Relaxed crystal structures

SbTeI (P3m1), relaxed in r2SCAN+D4:
{"group": "P3m1", "cell": {"a": 4.272, "c": 7.004}, "sites": [["Sb", "1a", 0, 0, 0], ["Te", "1b", "1/3", "2/3", 0.2378], ["I", "1c", "2/3", "1/3", 0.7045]]}

RhTe2 (P-3m1), relaxed in r2SCAN+D4:
{"group": "P-3m1", "cell": {"a": 3.924, "c": 5.411}, "sites": [["Rh", "1a", 0, 0, 0], ["Te", "2d", "1/3", "2/3", 0.2533]]}

Rh2Cu (P-3m1), relaxed in r2SCAN+D4:
{"group": "P-3m1", "cell": {"a": 2.655, "c": 6.388}, "sites": [["Rh", "2d", "1/3", "2/3", 0.3303], ["Cu", "1a", 0, 0, 0]]}

Cu (Fm-3m), relaxed in r2SCAN+D4:
{"group": "Fm-3m", "cell": {"a": 3.56}, "sites": [["Cu", "4a", 0, 0, 0]]}

Cu2Zn (P-3m1), relaxed in r2SCAN+D4:
{"group": "P-3m1", "cell": {"a": 2.586, "c": 6.21}, "sites": [["Cu", "2d", "1/3", "2/3", 0.3373], ["Zn", "1a", 0, 0, 0]]}

ZnAl2 (P-3m1), relaxed in r2SCAN+D4:
{"group": "P-3m1", "cell": {"a": 2.803, "c": 6.758}, "sites": [["Zn", "1a", 0, 0, 0], ["Al", "2d", "1/3", "2/3", 0.3304]]}

TbHg2 (P6/mmm), relaxed in r2SCAN+D4:
{"group": "P6/mmm", "cell": {"a": 4.86, "c": 3.448}, "sites": [["Tb", "1a", 0, 0, 0], ["Hg", "2d", "1/3", "2/3", 0.5]]}

LaHg2 (P6/mmm), relaxed in r2SCAN+D4:
{"group": "P6/mmm", "cell": {"a": 5.012, "c": 3.604}, "sites": [["La", "1a", 0, 0, 0], ["Hg", "2d", "1/3", "2/3", 0.5]]}

DyTh2 (P-3m1), relaxed in r2SCAN+D4:
{"group": "P-3m1", "cell": {"a": 3.559, "c": 8.672}, "sites": [["Dy", "1a", 0, 0, 0], ["Th", "2d", "1/3", "2/3", 0.3367]]}

YTh2 (P-3m1), relaxed in r2SCAN+D4:
{"group": "P-3m1", "cell": {"a": 3.575, "c": 8.715}, "sites": [["Y", "1a", 0, 0, 0], ["Th", "2d", "1/3", "2/3", 0.3382]]}
